Relaxed point defects in CuAlO2 (I-42d)

Each is one defect in a periodic cell, named by the atoms that it adds and removes. Nearby atoms may have rearranged, and its site needn't be the most stable one. Unless it was free, the lattice is the bulk crystal's, which may come from another functional.

One Cu vacancy (Al20Cu19O40, charge -1), relaxed in r2SCAN:
79
Lattice="-4.5509 0 8.437 -9.1018 4.5509 0 -6.8263 -6.8263 -4.2185" pbc="T T T"
O -12.769 -3.42 -3.168
O -14.404 -1.046 -3.127
Cu -6.8 -4.513 -2.514
Al -13.656 -2.284 -2.155
Cu -11.386 -4.581 -2.064
Al -9.123 -2.235 -2.095
Cu -11.42 0.021 -1.889
O -7.964 -5.98 -1.072
O -14.809 -3.123 -1.135
O -5.663 -3.089 -1.053
O -12.503 -1.483 -1.071
O -7.953 -1.391 -1.076
O -10.218 -3.1 -1.024
O -3.385 -1.476 -1.028
O -10.251 1.428 -1.038
Cu -9.139 -4.622 -0.135
Al -15.936 -2.309 -0.059
Cu -13.609 0.019 -0.129
Cu -4.51 0.009 -0.066
Al -11.366 -2.278 0.014
Al -6.803 -2.228 -0.025
Al -6.761 2.271 -0.028
Cu -13.704 -4.399 0.074
Cu -9.113 -0.019 0.091
Al -11.398 2.213 0.067
O -7.656 -3.386 0.999
O -15.117 -1.144 0.995
O -5.94 -1.124 1.048
O -10.501 -5.684 1.107
O -12.183 -3.41 1.078
O -10.559 -1.142 1.083
O -12.287 1.089 1.097
O -7.584 1.14 1.068
O -3.124 1.133 1.089
O -10.609 3.317 1.164
Cu -9.097 2.218 1.687
Cu -13.702 -2.293 1.882
Al -15.938 0.013 2.032
Al -11.358 -4.557 2.147
Cu -9.032 -2.242 2.069
Al -6.759 -0.006 2.133
Al -2.283 -0.016 2.133
Al -11.418 -0.027 2.151
Cu -18.178 -2.321 2.397
Cu -4.55 -2.247 2.418
O -12.567 -5.328 3.126
O -10.221 -3.653 3.147
O -17.083 -0.774 3.117
O -14.788 0.79 3.112
O -14.83 -3.703 3.179
O -12.543 -0.92 3.183
O -7.936 -0.827 3.155
O -3.422 -0.825 3.221
O -10.254 0.805 3.167
O -5.685 0.864 3.225
Cu -15.994 -2.27 3.956
Al -13.693 -4.569 4.216
Al -9.083 -4.479 4.213
Cu -6.711 -2.224 4.215
Al -13.701 -0.07 4.209
Al -9.069 0.025 4.2
Al -4.55 0.025 4.286
Cu -11.362 -2.273 4.37
Cu -11.377 2.145 4.353
O -8.182 -3.351 5.223
O -8.215 1.156 5.238
O -9.95 3.375 5.209
O -12.872 -3.419 5.298
O -14.57 -1.168 5.269
O -9.873 -1.122 5.286
O -5.407 -1.102 5.337
O -12.91 1.098 5.277
Cu -11.359 0.04 6.093
Al -9.059 -2.293 6.326
Al -9.094 2.267 6.29
Al -13.67 2.288 6.354
Cu -6.865 0.034 6.692
O -12.44 3.037 7.324
O -10.199 1.388 7.361

One Al vacancy (Al19Cu20O40, charge -3), loosely relaxed in r2SCAN:
79
Lattice="-4.5509 0 8.437 -9.1018 4.5509 0 -6.8263 -6.8263 -4.2185" pbc="T T T"
O -12.643 -3.432 -3.226
O -14.318 -1.143 -3.159
Al -13.501 -2.342 -2.129
Al -9.109 -2.228 -2.14
Cu -6.719 -5.455 -2.039
Cu -11.365 -4.571 -1.954
Cu -11.347 0.059 -1.981
O -8.19 -5.893 -1.069
O -14.529 -3.281 -1.105
O -5.694 -3.04 -1.116
O -12.455 -1.396 -1.085
O -7.971 -1.423 -1.063
O -3.402 -1.421 -1.09
O -10.256 -3.007 -1.029
O -10.235 1.424 -0.977
Cu -9.188 -4.485 -0.324
Cu -14.193 -0.034 -0.121
Al -6.844 -2.297 -0.025
Al -11.416 -2.235 0.041
Cu -4.613 -0.127 0.028
Al -11.455 2.232 -0.005
Al -6.76 2.255 0.03
Cu -9.073 4.502 0.017
Cu -9.054 -0.016 0.271
O -12.266 1.09 1.03
O -3.234 1.108 1.007
O -10.59 -5.67 1.128
O -12.143 -3.432 1.123
O -7.665 -3.411 1.072
O -6.008 -1.211 1.089
O -10.574 -1.119 1.106
O -7.573 1.085 1.055
O -10.702 3.394 1.06
O -14.897 -1.059 1.281
Cu -13.703 -2.419 1.525
Cu -18.119 -2.108 1.492
Cu -9.069 -2.253 1.898
Cu -4.533 -2.363 2.016
Al -6.83 -0.062 2.131
Al -15.869 0.038 2.147
Al -11.452 0.018 2.142
Al -2.41 0.01 2.125
Al -11.376 -4.556 2.226
Cu -9.193 3.084 2.177
O -14.766 -3.758 3.145
O -10.242 0.827 3.102
O -12.515 -5.432 3.24
O -10.236 -3.688 3.235
O -7.988 -0.857 3.184
O -3.473 -0.923 3.172
O -17.02 -0.772 3.189
O -5.647 0.698 3.206
O -12.52 -0.771 3.257
O -14.834 0.968 3.274
Cu -15.854 -2.248 4.031
Cu -6.694 2.193 3.974
Cu -10.954 2.347 4.12
Al -9.038 -4.505 4.225
Cu -11.507 -2.257 4.201
Al -9.135 0.025 4.191
Al -13.687 -4.568 4.251
Al -4.497 -0.065 4.298
Al -13.679 0.064 4.256
Cu -6.805 -2.187 4.431
O -9.974 -1.118 5.23
O -12.888 -3.392 5.26
O -8.251 -3.358 5.285
O -14.531 -1.089 5.285
O -8.294 1.13 5.278
O -5.34 -1.135 5.411
O -12.824 1.137 5.352
O -10.094 3.376 5.476
Cu -6.852 0.046 6.07
Al -9.117 -2.214 6.293
Al -9.123 2.286 6.341
Cu -11.373 0.054 6.378
Al -13.605 2.246 6.442
O -10.192 1.368 7.434
O -12.534 3.078 7.528

One Al vacancy (Al19Cu20O40, charge -2, atomic moments summing to 1 μB), loosely relaxed in r2SCAN:
79
Lattice="-4.5509 0 8.437 -9.1018 4.5509 0 -6.8263 -6.8263 -4.2185" pbc="T T T"
O -12.636 -3.418 -3.232
O -14.328 -1.145 -3.145
Al -13.492 -2.341 -2.119
Al -9.111 -2.225 -2.146
Cu -6.728 -5.483 -2.005
Cu -11.337 0.053 -1.953
Cu -11.37 -4.555 -1.946
O -14.524 -3.285 -1.105
O -5.682 -3.071 -1.099
O -12.458 -1.389 -1.057
O -7.968 -1.426 -1.068
O -3.397 -1.437 -1.088
O -8.204 -5.929 -1.025
O -10.257 -2.998 -1.025
O -10.215 1.435 -0.987
Cu -9.181 -4.477 -0.362
Cu -14.123 -0.072 -0.114
Al -6.835 -2.297 -0.029
Cu -4.609 -0.117 -0.032
Al -11.436 2.231 -0.004
Al -6.76 2.278 0.015
Cu -9.075 4.499 0.031
Al -11.396 -2.217 0.062
Cu -9.058 -0.01 0.295
O -7.575 1.104 1.032
O -3.233 1.113 0.998
O -10.545 -5.71 1.137
O -12.137 -3.419 1.133
O -7.671 -3.415 1.054
O -6.002 -1.204 1.089
O -10.557 -1.098 1.134
O -12.239 1.097 1.052
O -10.698 3.396 1.072
O -14.93 -1.071 1.268
Cu -13.726 -2.418 1.55
Cu -18.001 -2.124 1.535
Cu -4.567 -2.408 1.946
Cu -9.059 -2.262 1.918
Al -15.884 0.042 2.137
Al -6.834 -0.042 2.114
Al -2.42 0.016 2.119
Al -11.357 -4.57 2.208
Al -11.424 0.041 2.182
Cu -9.181 3.073 2.168
O -14.752 -3.744 3.136
O -17.074 -0.806 3.13
O -12.504 -5.435 3.226
O -10.236 -3.688 3.226
O -3.5 -0.919 3.166
O -12.526 -0.788 3.241
O -7.998 -0.829 3.169
O -5.657 0.735 3.187
O -10.284 0.897 3.206
O -14.852 0.953 3.271
Cu -15.869 -2.246 3.988
Cu -6.718 2.209 4.037
Al -13.673 -4.572 4.242
Al -9.052 -4.517 4.219
Al -9.134 0.03 4.202
Al -13.682 0.054 4.245
Cu -11.233 2.424 4.179
Cu -11.489 -2.238 4.276
Al -4.527 -0.04 4.285
Cu -6.822 -2.182 4.415
O -9.965 -1.132 5.234
O -12.885 -3.388 5.252
O -8.243 -3.378 5.274
O -14.543 -1.087 5.28
O -8.274 1.114 5.288
O -12.8 1.152 5.315
O -5.344 -1.141 5.383
O -10.047 3.31 5.38
Cu -6.841 0.03 6.094
Al -9.111 -2.24 6.296
Al -9.096 2.271 6.336
Cu -11.376 0.012 6.438
Al -13.596 2.254 6.42
O -10.199 1.382 7.412
O -12.504 3.113 7.474

One interstitial O atom (Al20Cu20O41, charge -2), loosely relaxed in r2SCAN:
81
Lattice="-4.5509 0 8.437 -9.1018 4.5509 0 -6.8263 -6.8263 -4.2185" pbc="T T T"
O -12.797 -3.333 -3.293
O -14.524 -1.131 -3.194
Al -13.671 -2.281 -2.179
Al -9.106 -2.281 -2.079
Cu -6.814 -4.563 -1.915
Cu -11.46 -4.455 -1.944
Cu -11.434 -0.079 -1.75
O -10.416 1.498 -1.393
O -8.013 -5.938 -1.091
O -14.837 -3.086 -1.112
O -5.716 -3.123 -1.099
O -12.558 -1.512 -1.055
O -10.253 -3.114 -1.024
O -3.406 -1.552 -0.954
O -7.966 -1.438 -1.014
Cu -4.497 -0.001 -0.326
Al -6.756 2.296 -0.113
Al -11.458 -2.363 0.047
Al -6.775 -2.264 0.007
Al -15.982 -2.246 -0.043
Cu -8.985 -0.093 -0.029
Cu -13.725 -0.03 0.147
Al -11.218 2.108 0.105
Cu -9.07 4.418 0.119
Cu -9.122 -4.523 0.254
O -10.714 3.636 0.886
O -12.347 -3.522 1.034
O -15.126 -1.164 1.045
O -7.372 1.141 0.987
O -10.575 -5.658 1.111
O -7.602 -3.41 1.081
O -5.901 -1.179 1.063
O -12.416 1.11 1.056
O -9.994 1.127 1.082
O -3.255 1.283 1.086
O -10.708 -1.38 1.254
Cu -9.109 -2.31 1.81
Cu -18.149 -2.264 1.956
Al -11.225 0.128 2.044
Al -2.356 0.116 2.04
Al -15.913 -0.039 2.146
Al -6.764 -0.03 2.08
Cu -8.936 2.377 2.097
Al -11.446 -4.524 2.163
Cu -4.573 -2.327 2.184
Cu -13.573 -2.245 2.451
O -14.773 -3.671 3.101
O -17.108 -0.851 3.146
O -12.515 -0.766 3.087
O -7.964 -0.817 3.116
O -12.565 -5.396 3.198
O -10.307 -3.697 3.212
O -3.401 -0.743 3.178
O -14.84 0.811 3.244
O -5.662 0.836 3.152
O -10.427 0.718 3.551
Cu -11.436 2.313 3.777
Cu -6.862 2.274 4.036
Al -13.697 -4.513 4.227
Al -9.13 -4.54 4.197
Cu -6.875 -2.21 4.193
Al -13.613 0.003 4.219
Al -4.554 0.045 4.242
Cu -11.464 -2.162 4.255
Al -9.049 -0.032 4.266
Cu -15.886 -2.18 4.42
O -8.236 -3.466 5.25
O -5.396 -1.091 5.237
O -8.165 1.139 5.239
O -9.929 3.422 5.235
O -12.82 -3.424 5.31
O -9.845 -1.215 5.313
O -14.448 -1.141 5.28
O -12.785 1.137 5.273
Cu -11.375 -0.091 6.083
Al -9.036 2.29 6.238
Al -13.665 2.292 6.252
Al -9.02 -2.359 6.357
Cu -6.879 -0.074 6.666
O -10.172 1.456 7.279
O -12.507 3.109 7.313

One interstitial O atom (Al20Cu20O41, charge -1, atomic moments summing to 1 μB), loosely relaxed in r2SCAN:
81
Lattice="-4.5509 0 8.437 -9.1018 4.5509 0 -6.8263 -6.8263 -4.2185" pbc="T T T"
O -12.827 -3.381 -3.268
O -14.529 -1.138 -3.195
Al -13.68 -2.29 -2.176
Al -9.089 -2.279 -2.089
Cu -6.827 -4.561 -1.886
Cu -11.433 -4.457 -1.937
Cu -11.426 -0.09 -1.804
O -10.355 1.44 -1.351
O -8.017 -5.945 -1.085
O -14.843 -3.102 -1.103
O -5.724 -3.111 -1.105
O -12.561 -1.505 -1.068
O -10.237 -3.11 -1.034
O -3.374 -1.551 -0.987
O -8.007 -1.405 -0.974
Cu -4.488 -0.011 -0.307
Al -6.774 2.269 -0.118
Al -15.988 -2.25 -0.032
Al -11.441 -2.345 0.018
Al -6.789 -2.266 0.005
Cu -9.058 -0.068 0.055
Al -11.231 2.124 0.087
Cu -9.074 4.447 0.112
Cu -13.737 -0.042 0.163
Cu -9.122 -4.527 0.274
O -7.447 1.059 0.914
O -10.701 3.632 0.899
O -15.125 -1.171 1.049
O -12.423 1.11 1.026
O -10.587 -5.662 1.094
O -12.308 -3.466 1.057
O -7.614 -3.411 1.08
O -10.619 -1.279 1.126
O -5.898 -1.186 1.056
O -9.998 1.187 1.115
O -3.25 1.28 1.076
Cu -9.125 -2.319 1.899
Cu -18.163 -2.264 1.978
Al -11.242 0.144 2.039
Al -2.361 0.12 2.045
Al -15.918 -0.04 2.143
Al -6.766 -0.035 2.066
Cu -9.026 2.437 2.123
Al -11.429 -4.518 2.158
Cu -4.561 -2.318 2.202
Cu -13.58 -2.253 2.441
O -14.783 -3.666 3.109
O -12.487 -0.784 3.058
O -7.967 -0.818 3.106
O -5.676 0.848 3.13
O -12.555 -5.383 3.193
O -10.285 -3.689 3.205
O -17.098 -0.862 3.155
O -3.416 -0.758 3.167
O -14.819 0.807 3.221
O -10.413 0.727 3.534
Cu -11.414 2.325 3.804
Cu -6.821 2.29 4.113
Al -9.122 -4.551 4.202
Al -13.693 -4.506 4.224
Cu -6.874 -2.229 4.205
Al -13.597 -0.015 4.196
Al -4.575 0.042 4.228
Cu -11.446 -2.167 4.282
Al -9.041 -0.027 4.264
Cu -15.907 -2.212 4.451
O -5.409 -1.108 5.224
O -8.163 1.15 5.234
O -9.947 3.414 5.235
O -8.225 -3.473 5.257
O -12.8 -3.422 5.305
O -9.838 -1.211 5.308
O -14.441 -1.147 5.266
O -12.774 1.123 5.257
Cu -11.37 -0.108 6.068
Al -13.659 2.282 6.233
Al -9.045 2.289 6.245
Al -9.021 -2.359 6.353
Cu -6.869 -0.041 6.663
O -10.178 1.437 7.279
O -12.519 3.095 7.312

One interstitial Cu atom (Al20Cu21O40, charge +1), loosely relaxed in r2SCAN:
81
Lattice="-4.5509 0 8.437 -9.1018 4.5509 0 -6.8263 -6.8263 -4.2185" pbc="T T T"
Cu -15.918 -2.233 -3.907
O -12.817 -3.412 -3.187
O -14.419 -1.134 -3.148
Cu -6.8 -4.574 -2.153
Cu -11.364 -4.489 -2.22
Al -9.168 -2.386 -2.142
Al -13.647 -2.323 -2.087
Cu -11.589 0.018 -1.865
O -10.306 1.537 -1.16
O -7.97 -5.945 -1.057
O -5.672 -3.096 -1.085
O -7.963 -1.51 -1.146
O -3.429 -1.383 -1.091
Cu -9.12 0.021 -1.087
O -10.223 -3.171 -0.991
O -14.779 -3.143 -1.013
O -12.502 -1.519 -1.015
Cu -13.639 0.02 -0.089
Cu -4.586 0.05 -0.127
Al -15.934 -2.257 -0.013
Al -6.777 -2.221 -0.031
Al -11.455 2.277 -0.017
Al -6.883 2.318 -0.017
Al -11.356 -2.326 0.054
Cu -9.069 -4.555 0.274
Cu -13.659 -4.549 0.402
O -7.59 -3.384 1.017
O -15.061 -1.12 1.012
O -5.95 -1.083 1.022
O -3.16 1.129 1.05
O -10.615 3.43 1.02
O -10.516 -5.669 1.105
O -12.214 -3.429 1.116
Cu -9.132 -0.002 1.141
O -12.287 1.157 1.053
O -7.633 1.196 1.136
O -10.64 -1.175 1.195
Cu -9.143 2.524 2.048
Cu -9.046 -2.491 2.107
Cu -18.151 -2.265 2.084
Al -15.913 -0.017 2.083
Al -2.286 0.047 2.114
Al -6.689 0.058 2.136
Al -11.362 -4.552 2.179
Cu -13.764 -2.27 2.223
Al -11.557 0.007 2.164
Cu -4.577 -2.232 2.455
O -7.94 -0.747 3.12
O -10.32 0.819 3.147
O -12.484 -5.434 3.208
O -14.836 -3.761 3.15
O -10.239 -3.696 3.232
O -12.618 -0.883 3.22
O -17.036 -0.832 3.169
O -3.428 -0.773 3.176
O -14.81 0.836 3.164
O -5.637 0.974 3.175
Cu -6.852 -2.212 4.017
Cu -11.402 2.28 4.107
Al -13.691 -4.61 4.182
Al -9.049 -4.534 4.232
Cu -15.909 -2.29 4.171
Al -9.132 0.017 4.166
Al -4.562 0.094 4.23
Al -13.722 -0.016 4.269
Cu -11.402 -2.302 4.558
O -12.853 -3.468 5.226
O -9.922 -1.159 5.206
O -5.458 -1.028 5.239
O -8.351 1.168 5.224
O -9.988 3.436 5.238
O -8.186 -3.385 5.256
O -14.551 -1.153 5.331
O -12.89 1.184 5.275
Al -9.075 -2.273 6.295
Cu -11.319 0.025 6.273
Al -9.175 2.297 6.3
Al -13.682 2.428 6.266
Cu -6.867 0.121 6.357
O -10.328 1.459 7.34
O -12.564 3.183 7.384

One interstitial Al atom (Al21Cu20O40, charge +3), loosely relaxed in r2SCAN:
81
Lattice="-4.5509 0 8.437 -9.1018 4.5509 0 -6.8263 -6.8263 -4.2185" pbc="T T T"
O -12.841 -3.435 -3.184
O -14.524 -1.084 -3.125
Cu -6.929 -4.593 -2.382
Cu -11.29 0.031 -2.261
Al -13.673 -2.287 -2.159
Al -9.147 -2.266 -2.207
Cu -11.421 -4.559 -2.035
O -12.481 -1.405 -1.166
O -8.048 -1.373 -1.159
O -7.935 -5.986 -1.064
O -14.798 -3.127 -1.081
O -10.258 -3.119 -1.146
O -10.191 1.39 -1.13
O -5.606 -3 -0.742
O -3.527 -1.554 -0.698
Cu -9.094 -4.541 -0.338
Al -11.372 -2.271 -0.085
Al -15.969 -2.329 -0.008
Al -7.1 -2.257 -0.025
Al -6.826 2.243 -0.021
Al -11.133 2.261 0.01
Cu -13.677 -4.517 0.059
Cu -13.741 -0.692 0.068
Cu -4.484 0.621 0.075
Cu -9.085 -0.021 0.343
Al -4.568 -2.308 0.606
O -10.385 -5.632 1.046
O -12.153 -3.432 0.977
O -5.983 -1.247 1.028
O -10.593 -1.089 0.953
O -7.614 1.059 1.015
O -2.947 1.119 1.008
O -12.229 1.221 1.048
O -7.83 -3.399 1.055
O -15.244 -1.146 1.096
O -10.363 3.396 1.066
Cu -13.613 -2.395 1.97
Al -11.278 -4.512 2.065
Al -16.059 0.048 2.097
Al -11.413 -0.023 2.089
Al -6.785 -0.041 2.117
Al -2.164 -0.033 2.072
Cu -9.143 -2.156 2.222
Cu -9.045 2.181 2.316
Cu -18.235 -2.238 2.454
Cu -13.644 2.284 3.022
O -12.458 -5.369 3.069
O -14.786 -3.714 3.12
O -12.549 -0.918 3.079
O -3.4 -0.803 3.08
O -14.785 0.815 3.055
O -10.252 0.781 3.146
O -5.654 0.84 3.13
O -10.235 -3.617 3.163
O -7.909 -0.867 3.195
O -17.114 -0.77 3.222
Cu -11.345 -6.78 4.028
Cu -16.053 -2.378 4.003
Al -13.587 -4.535 4.127
Al -13.717 -0.14 4.128
Al -9.089 -0.024 4.212
Al -4.431 0.143 4.191
Al -9.157 -4.475 4.262
Cu -11.312 -2.18 4.327
Cu -11.319 2.098 4.501
Cu -6.889 -2.132 4.633
O -12.905 1.08 5.146
O -12.796 -3.377 5.198
O -14.606 -1.22 5.16
O -5.276 -1.079 5.218
O -9.998 3.358 5.229
O -8.287 -3.367 5.342
O -8.258 1.121 5.281
O -9.898 -1.108 5.358
Cu -6.675 0.178 5.945
Cu -11.459 -0.03 6.127
Al -13.624 2.243 6.265
Al -9.128 2.272 6.305
Al -9.108 -2.248 6.407
O -10.297 1.372 7.31
O -12.51 3.062 7.345

O in place of one Cu atom (Al20Cu19O41, charge -1), loosely relaxed in r2SCAN:
80
Lattice="-4.5509 0 8.437 -9.1018 4.5509 0 -6.8263 -6.8263 -4.2185" pbc="T T T"
O -12.767 -3.448 -3.112
O -14.487 -1.134 -3.036
Al -13.67 -2.333 -2.075
Al -9.037 -2.153 -2.1
Cu -11.386 -4.587 -1.924
Cu -6.77 -4.577 -1.935
Cu -11.413 0.031 -1.795
O -10.18 -3.035 -1.078
O -3.404 -1.353 -1.075
O -10.271 1.567 -1.117
O -7.887 -6.07 -1.039
O -14.766 -3.221 -1.027
O -5.703 -3.027 -1.011
O -12.499 -1.498 -1.002
O -7.953 -1.304 -0.995
Cu -8.919 -4.453 -0.353
Cu -13.702 -0.016 -0.141
Al -15.868 -2.369 0.034
Al -11.309 -2.291 0.049
Cu -9.237 0.14 -0.045
Al -11.421 2.312 0.008
Al -6.869 -2.222 0.052
Al -6.698 2.161 0.061
Cu -13.648 -4.499 0.294
Cu -4.491 -0.044 0.33
O -10.197 -5.419 0.74
O -12.265 1.107 1.015
O -12.093 -3.48 1.083
O -7.683 -3.417 1.054
O -15.076 -1.181 1.074
O -10.496 -1.133 1.101
O -10.597 3.35 1.138
O -6.012 -1.149 1.162
O -7.601 1.113 1.153
O -3.068 1.178 1.158
Cu -9.118 2.231 1.697
Cu -13.612 -2.466 2.014
Al -11.342 -4.816 2.092
Cu -18.468 -2.305 2.119
Cu -4.43 -2.193 2.085
Al -15.985 -0.056 2.089
Al -11.373 0.03 2.109
Al -6.81 -0.004 2.247
Al -2.273 -0.041 2.168
Cu -9.163 -2.331 2.494
O -12.749 -5.196 3.113
O -14.808 0.811 3.074
O -10.273 -3.86 3.185
O -17.113 -0.914 3.162
O -12.535 -0.814 3.151
O -8.063 -0.802 3.184
O -10.287 0.904 3.18
O -14.898 -3.602 3.299
O -3.407 -0.852 3.269
O -5.671 0.846 3.287
Cu -11.389 -2.307 3.938
Cu -7.005 -2.527 4.059
Al -13.677 0.053 4.186
Al -9.118 -4.635 4.284
Al -13.698 -4.435 4.31
Al -9.179 0.065 4.253
Al -4.531 -0.005 4.372
Cu -15.953 -2.202 4.506
Cu -11.357 2.271 4.466
O -5.7 -1.407 4.937
O -8.338 -3.418 5.315
O -12.759 -3.327 5.318
O -14.483 -1.065 5.278
O -9.998 -1.09 5.311
O -8.251 1.131 5.318
O -12.903 1.216 5.255
O -9.932 3.405 5.358
O -4.54 -0.018 6.247
Cu -11.399 0.206 6.155
Al -9.12 -2.208 6.343
Cu -6.549 -0.012 6.333
Al -13.685 2.506 6.289
Al -9.069 2.263 6.415
O -12.276 2.854 7.325
O -10.078 1.295 7.501

O in place of one Cu atom (Al20Cu19O41, charge -3), loosely relaxed in r2SCAN:
80
Lattice="-4.5509 0 8.437 -9.1018 4.5509 0 -6.8263 -6.8263 -4.2185" pbc="T T T"
O -12.782 -3.394 -3.118
O -14.395 -1.097 -3.042
Cu -6.833 -4.548 -2.56
Al -13.618 -2.289 -2.06
Al -9.147 -2.231 -2.094
Cu -11.341 0.03 -1.92
Cu -11.354 -4.502 -1.697
O -7.89 -5.951 -1.124
O -7.968 -1.469 -1.051
O -3.408 -1.43 -1.06
O -10.221 1.482 -1.067
O -5.647 -3.155 -1.024
O -14.78 -3.146 -1.034
O -10.231 -3.079 -1.012
O -12.45 -1.457 -1.025
Cu -13.609 -0.021 -0.068
Cu -13.785 -4.473 -0.016
Al -15.969 -2.287 -0.021
Al -6.834 -2.34 -0.033
Al -11.367 2.289 0.021
Al -6.801 2.336 0.026
Al -11.322 -2.259 0.088
Cu -4.543 -0.086 0.226
Cu -9.113 0.14 0.23
Cu -9.019 -4.669 0.297
O -6.038 -1.22 1.029
O -10.473 -1.045 1.034
O -12.249 1.113 1.017
O -10.329 -5.784 1.139
O -7.637 -3.455 1.051
O -15.111 -1.167 1.059
O -7.647 1.181 1.067
O -3.171 1.155 1.095
O -10.609 3.374 1.135
O -12.038 -3.234 1.312
Cu -13.649 -2.283 1.767
Cu -9.187 2.262 1.962
Al -11.544 -4.789 2.08
Al -15.887 0.002 2.131
Al -11.434 -0.014 2.104
Al -6.843 -0.049 2.054
Al -2.273 0.043 2.123
Cu -18.107 -2.299 2.35
Cu -4.408 -2.221 2.424
Cu -9.168 -2.297 2.469
O -5.508 0.71 2.81
O -10.198 -3.85 3.065
O -8.032 -0.803 3.121
O -14.694 0.818 3.123
O -14.789 -3.742 3.159
O -12.497 -0.911 3.185
O -10.32 0.823 3.17
O -16.974 -0.799 3.256
O -3.381 -0.724 3.262
O -12.363 -5.344 3.526
Cu -11.456 2.284 3.991
Cu -11.28 -2.455 4.129
Cu -15.944 -2.374 4.067
Al -9.12 -4.579 4.234
Al -13.605 -0.034 4.231
Al -9.207 -0.043 4.22
Al -13.675 -4.565 4.262
Al -4.685 0.14 4.307
Cu -6.807 -2.306 4.63
O -5.192 -1.395 5.059
O -5.937 1.106 5.245
O -12.887 -3.371 5.319
O -8.277 -3.39 5.256
O -10.026 -1.192 5.29
O -14.537 -1.127 5.268
O -8.544 1.117 5.284
O -9.988 3.424 5.253
O -12.71 0.98 5.358
Al -9.13 -2.278 6.337
Al -13.543 2.216 6.309
Al -9.173 2.303 6.346
Cu -6.985 -0.088 6.364
Cu -11.318 -0.005 6.645
O -12.449 3.079 7.344
O -10.212 1.438 7.479

O in place of one Cu atom (Al20Cu19O41, charge -2, atomic moments summing to 1 μB), loosely relaxed in r2SCAN:
80
Lattice="-4.5509 0 8.437 -9.1018 4.5509 0 -6.8263 -6.8263 -4.2185" pbc="T T T"
O -12.779 -3.391 -3.123
O -14.414 -1.08 -3.039
Cu -6.838 -4.541 -2.503
Al -13.614 -2.268 -2.075
Al -9.149 -2.265 -2.122
Cu -11.32 0.031 -1.896
Cu -11.388 -4.503 -1.718
O -7.908 -5.963 -1.087
O -7.974 -1.502 -1.074
O -3.361 -1.382 -1.095
O -10.227 1.495 -1.061
O -5.628 -3.158 -1.024
O -14.769 -3.124 -1.039
O -10.238 -3.098 -1.026
O -12.437 -1.444 -1.038
Cu -13.727 -4.409 -0.084
Al -6.839 -2.36 -0.042
Al -15.963 -2.301 -0.005
Cu -13.608 -0.031 -0.038
Al -11.379 2.296 0.026
Al -6.804 2.319 0.041
Al -11.3 -2.233 0.077
Cu -9.087 0.103 0.104
Cu -9.027 -4.669 0.316
Cu -4.544 -0.113 0.316
O -6.057 -1.23 1.017
O -10.441 -1.043 1.049
O -12.243 1.114 1.025
O -7.65 -3.456 1.056
O -15.12 -1.169 1.076
O -3.171 1.131 1.111
O -7.661 1.17 1.09
O -10.34 -5.788 1.155
O -10.615 3.37 1.153
O -12.04 -3.211 1.293
Cu -13.639 -2.251 1.769
Cu -9.171 2.251 1.839
Al -11.536 -4.755 2.071
Al -6.86 -0.073 2.061
Al -15.895 0.008 2.138
Al -11.398 0.003 2.116
Al -2.28 0.024 2.157
Cu -18.095 -2.298 2.324
Cu -4.406 -2.228 2.407
Cu -9.216 -2.302 2.457
O -5.498 0.683 2.783
O -10.259 -3.864 3.111
O -14.71 0.836 3.135
O -14.798 -3.762 3.172
O -12.488 -0.886 3.182
O -8.022 -0.83 3.153
O -10.287 0.839 3.193
O -16.992 -0.795 3.255
O -3.39 -0.752 3.295
O -12.49 -5.466 3.397
Cu -15.946 -2.365 4.031
Cu -11.462 2.26 4.029
Cu -11.287 -2.386 4.112
Al -9.123 -4.565 4.246
Al -9.201 -0.056 4.24
Al -13.614 -0.03 4.228
Al -13.687 -4.597 4.263
Al -4.669 0.14 4.29
Cu -6.794 -2.307 4.596
O -5.278 -1.292 5.186
O -14.529 -1.146 5.249
O -5.922 1.191 5.154
O -9.955 3.366 5.247
O -12.871 -3.413 5.295
O -8.271 -3.374 5.252
O -10.037 -1.191 5.309
O -12.743 1.021 5.341
O -8.468 1.019 5.376
Al -9.113 -2.263 6.346
Al -13.547 2.236 6.331
Cu -6.871 0.048 6.35
Al -9.165 2.256 6.363
Cu -11.377 0.006 6.665
O -12.432 3.086 7.351
O -10.225 1.408 7.49
